Relaxed structures: P-3m1 MgO2H2(0001) on Fm-3m SrF2(111)

7 cells of MgO2H2(0001) on 4 of SrF2(111), with [41-50] along [10-1]; the film is strained by −1.1% and −1.1% in the plane and +0.7% along its normal. The learned potential PET-MAD placed the film on the substrate, for up to three pairs of terminations. DFT then relaxed up to 6 Å on each side of the interface, with the rest of the substrate held and the rest of the film rigid, and the same atoms of each slab alone.

The interface (48 F, 56 H, 28 Mg, 56 O and 24 Sr atoms), relaxed in r2SCAN+rVV10:
212
Lattice="8.1655 0 0 -4.0827 7.0715 0 0 0 51.2" pbc="T T F"
F 0.004 0.002 6.822
F 4.087 0.002 6.822
F -2.037 3.538 6.822
F 2.046 3.538 6.822
Sr 2.043 1.178 7.637
Sr 6.126 1.178 7.637
Sr 0.002 4.714 7.637
Sr 4.085 4.714 7.637
F 0.004 2.357 8.476
F 4.087 2.357 8.476
F -2.038 5.893 8.476
F 2.045 5.893 8.476
F 2.043 1.18 10.114
F 6.125 1.18 10.114
F 0.001 4.716 10.114
F 4.084 4.716 10.114
Sr -0.002 2.357 10.954
Sr 4.081 2.357 10.954
Sr -2.044 5.893 10.954
Sr 2.039 5.893 10.954
F 0 0 11.79
F 4.083 0 11.79
F -2.041 3.536 11.79
F 2.041 3.536 11.79
F 0 2.357 13.457
F 4.083 2.357 13.457
F -2.041 5.893 13.457
F 2.041 5.893 13.457
Sr 0 0 14.29
Sr 4.083 0 14.29
Sr -2.041 3.536 14.29
Sr 2.041 3.536 14.29
F 2.041 1.179 15.124
F 6.124 1.179 15.124
F 0 4.714 15.124
F 4.083 4.714 15.124
F 0 0 16.79
F 4.083 0 16.79
F -2.041 3.536 16.79
F 2.041 3.536 16.79
Sr 2.041 1.179 17.624
Sr 6.124 1.179 17.624
Sr 0 4.714 17.624
Sr 4.083 4.714 17.624
F 0 2.357 18.457
F 4.083 2.357 18.457
F -2.041 5.893 18.457
F 2.041 5.893 18.457
F 2.041 1.179 20.124
F 6.124 1.179 20.124
F 0 4.714 20.124
F 4.083 4.714 20.124
Sr -0.003 2.354 20.951
Sr 4.086 2.356 20.951
Sr -2.042 5.893 20.955
Sr 2.04 5.896 20.95
F 4.079 0 21.804
F -2.041 3.538 21.804
F 2.041 3.535 21.774
F 4.084 7.068 21.804
F 0.017 2.366 23.43
F 4.062 2.368 23.43
F -2.043 5.892 23.45
F 2.038 5.87 23.43
Sr 2.039 3.534 24.224
Sr 4.071 0.008 24.279
Sr -2.032 3.538 24.28
Sr 4.077 7.058 24.279
F 6.122 1.177 24.84
F 2.01 1.197 25.026
F 0.028 4.728 25.026
F 4.077 4.678 25.026
H 6.115 1.174 26.519
H 1.039 1.975 26.532
H 3.879 3.447 26.532
H 1.176 5.167 26.533
H 2.697 0.471 26.587
H -0.949 4.488 26.589
H 4.345 5.634 26.587
O 3.181 0.159 27.359
O -1.466 4.216 27.356
O 4.37 6.212 27.358
O 6.111 1.172 27.481
O 0.875 2.176 27.455
O 3.776 3.205 27.455
O 1.435 5.204 27.455
Mg -2.055 5.886 28.444
Mg -0.315 0.819 28.45
Mg 2.62 1.852 28.519
Mg 5.546 2.854 28.451
Mg 0.281 3.855 28.519
Mg 3.185 4.879 28.519
Mg 0.854 6.912 28.45
O 1.429 0.478 29.517
O 4.359 1.512 29.531
O -0.883 2.519 29.53
O 4.97 4.535 29.516
O -0.314 5.572 29.517
O 2.61 6.555 29.531
O 2.029 3.529 29.563
H 1.346 0.4 30.471
H 4.369 1.512 30.491
H -0.886 2.51 30.491
H 2.029 3.529 30.524
H 5.077 4.502 30.47
H -0.341 5.681 30.471
H 2.602 6.564 30.491
H 3.134 0.237 31.119
H 6.111 1.172 31.114
H 0.879 2.151 31.115
H 3.795 3.219 31.115
H -1.376 4.215 31.119
H 1.411 5.213 31.115
H 4.323 6.132 31.119
O 3.194 0.161 32.075
O 6.111 1.171 32.075
O 0.861 2.182 32.075
O 3.778 3.192 32.075
O -1.472 4.202 32.075
O 1.445 5.212 32.075
O 4.361 6.222 32.075
Mg -0.305 0.834 33.12
Mg 2.611 1.844 33.12
Mg 5.527 2.855 33.12
Mg 0.278 3.865 33.12
Mg 3.194 4.875 33.12
Mg -2.055 5.885 33.12
Mg 0.861 6.896 33.12
O 1.444 0.496 34.166
O 4.36 1.507 34.166
O -0.889 2.517 34.166
O 2.027 3.527 34.166
O 4.944 4.537 34.166
O -0.306 5.548 34.166
O 2.611 6.558 34.166
H 1.445 0.498 35.131
H 4.362 1.508 35.131
H -0.888 2.519 35.131
H 2.028 3.529 35.131
H 4.945 4.539 35.131
H -0.305 5.549 35.131
H 2.612 6.559 35.131
H 3.195 0.161 35.715
H 6.112 1.171 35.715
H 0.862 2.182 35.715
H 3.779 3.192 35.715
H -1.471 4.202 35.715
H 1.446 5.212 35.715
H 4.362 6.223 35.715
O 3.194 0.161 36.68
O 6.111 1.171 36.68
O 0.861 2.182 36.68
O 3.778 3.192 36.68
O -1.472 4.202 36.68
O 1.445 5.212 36.68
O 4.361 6.222 36.68
Mg -0.305 0.834 37.725
Mg 2.611 1.844 37.725
Mg 5.527 2.855 37.725
Mg 0.278 3.865 37.725
Mg 3.194 4.875 37.725
Mg -2.055 5.885 37.725
Mg 0.861 6.896 37.725
O 1.444 0.496 38.771
O 4.36 1.507 38.771
O -0.889 2.517 38.771
O 2.027 3.527 38.771
O 4.944 4.537 38.771
O -0.306 5.548 38.771
O 2.611 6.558 38.771
H 1.445 0.498 39.735
H 4.362 1.508 39.735
H -0.888 2.519 39.735
H 2.028 3.529 39.735
H 4.945 4.539 39.735
H -0.305 5.549 39.735
H 2.612 6.559 39.735
H 3.194 0.158 40.361
H 6.11 1.168 40.361
H 0.861 2.179 40.361
H 3.777 3.189 40.361
H -1.472 4.199 40.361
H 1.444 5.209 40.361
H 4.36 6.22 40.361
O 3.198 0.162 41.32
O 6.114 1.172 41.32
O 0.865 2.182 41.32
O 3.781 3.193 41.32
O -1.468 4.203 41.32
O 1.448 5.213 41.32
O 4.364 6.223 41.32
Mg -0.303 0.834 42.373
Mg 2.613 1.844 42.373
Mg 5.529 2.855 42.373
Mg 0.28 3.865 42.373
Mg 3.196 4.875 42.373
Mg -2.053 5.885 42.373
Mg 0.863 6.896 42.373
O 1.446 0.497 43.405
O 4.363 1.507 43.405
O -0.887 2.517 43.405
O 2.03 3.527 43.405
O 4.946 4.537 43.405
O -0.303 5.548 43.405
O 2.613 6.558 43.405
H 1.456 0.501 44.36
H 4.372 1.511 44.36
H -0.877 2.521 44.36
H 2.039 3.532 44.36
H 4.955 4.542 44.36
H -0.294 5.552 44.36
H 2.622 6.562 44.36

The strained slab of P-3m1 MgO2H2(0001) alone (56 H, 28 Mg and 56 O atoms), relaxed in r2SCAN+rVV10:
140
Lattice="8.1655 0 0 -4.0827 7.0715 0 0 0 32" pbc="T T F"
H 3.194 0.155 7.059
H 6.111 1.165 7.059
H 0.861 2.175 7.059
H 3.778 3.186 7.059
H -1.472 4.196 7.059
H 1.445 5.206 7.059
H 4.361 6.216 7.059
O 3.192 0.157 8.014
O 6.108 1.168 8.014
O 0.859 2.178 8.014
O 3.775 3.188 8.014
O -1.474 4.198 8.014
O 1.442 5.208 8.014
O 4.358 6.219 8.014
Mg -0.308 0.831 9.053
Mg 2.609 1.841 9.053
Mg 5.525 2.851 9.053
Mg 0.276 3.862 9.053
Mg 3.192 4.872 9.053
Mg -2.057 5.882 9.053
Mg 0.859 6.892 9.053
O 1.442 0.494 10.103
O 4.358 1.504 10.103
O -0.891 2.515 10.103
O 2.025 3.525 10.103
O 4.942 4.535 10.103
O -0.308 5.545 10.103
O 2.609 6.556 10.103
H 1.441 0.495 11.064
H 4.357 1.505 11.064
H -0.892 2.515 11.064
H 2.024 3.525 11.064
H 4.94 4.536 11.064
H -0.309 5.546 11.064
H 2.607 6.556 11.064
H 3.189 0.159 11.691
H 6.105 1.169 11.691
H 0.856 2.179 11.691
H 3.772 3.189 11.691
H -1.477 4.2 11.691
H 1.439 5.21 11.691
H 4.355 6.22 11.691
O 3.188 0.159 12.651
O 6.104 1.169 12.651
O 0.855 2.18 12.651
O 3.772 3.19 12.651
O -1.478 4.2 12.651
O 1.438 5.21 12.651
O 4.355 6.221 12.651
Mg -0.311 0.833 13.697
Mg 2.605 1.843 13.697
Mg 5.521 2.853 13.697
Mg 0.272 3.863 13.697
Mg 3.188 4.873 13.697
Mg -2.061 5.884 13.697
Mg 0.855 6.894 13.697
O 1.438 0.495 14.742
O 4.354 1.505 14.742
O -0.895 2.515 14.742
O 2.021 3.525 14.742
O 4.937 4.535 14.742
O -0.312 5.546 14.742
O 2.604 6.556 14.742
H 1.439 0.496 15.707
H 4.355 1.507 15.707
H -0.894 2.517 15.707
H 2.022 3.527 15.707
H 4.939 4.537 15.707
H -0.311 5.548 15.707
H 2.606 6.558 15.707
H 3.189 0.16 16.291
H 6.106 1.17 16.291
H 0.856 2.18 16.291
H 3.772 3.19 16.291
H -1.477 4.2 16.291
H 1.439 5.21 16.291
H 4.356 6.221 16.291
O 3.188 0.159 17.256
O 6.104 1.169 17.256
O 0.855 2.18 17.256
O 3.772 3.19 17.256
O -1.478 4.2 17.256
O 1.438 5.21 17.256
O 4.355 6.221 17.256
Mg -0.311 0.833 18.301
Mg 2.605 1.843 18.301
Mg 5.521 2.853 18.301
Mg 0.272 3.863 18.301
Mg 3.188 4.873 18.301
Mg -2.061 5.884 18.301
Mg 0.855 6.894 18.301
O 1.438 0.495 19.347
O 4.354 1.505 19.347
O -0.895 2.515 19.347
O 2.021 3.525 19.347
O 4.937 4.535 19.347
O -0.312 5.546 19.347
O 2.604 6.556 19.347
H 1.439 0.496 20.312
H 4.355 1.507 20.312
H -0.894 2.517 20.312
H 2.022 3.527 20.312
H 4.939 4.537 20.312
H -0.311 5.548 20.312
H 2.606 6.558 20.312
H 3.188 0.156 20.937
H 6.104 1.167 20.937
H 0.855 2.177 20.937
H 3.771 3.187 20.937
H -1.478 4.197 20.937
H 1.438 5.207 20.937
H 4.354 6.218 20.937
O 3.192 0.16 21.896
O 6.108 1.17 21.896
O 0.858 2.181 21.896
O 3.775 3.191 21.896
O -1.475 4.201 21.896
O 1.442 5.211 21.896
O 4.358 6.221 21.896
Mg -0.31 0.833 22.949
Mg 2.607 1.843 22.949
Mg 5.523 2.853 22.949
Mg 0.274 3.863 22.949
Mg 3.19 4.873 22.949
Mg -2.059 5.884 22.949
Mg 0.857 6.894 22.949
O 1.44 0.495 23.981
O 4.357 1.505 23.981
O -0.893 2.515 23.981
O 2.024 3.526 23.981
O 4.94 4.536 23.981
O -0.309 5.546 23.981
O 2.607 6.556 23.981
H 1.45 0.499 24.936
H 4.366 1.509 24.936
H -0.884 2.52 24.936
H 2.033 3.53 24.936
H 4.949 4.54 24.936
H -0.3 5.55 24.936
H 2.616 6.561 24.936
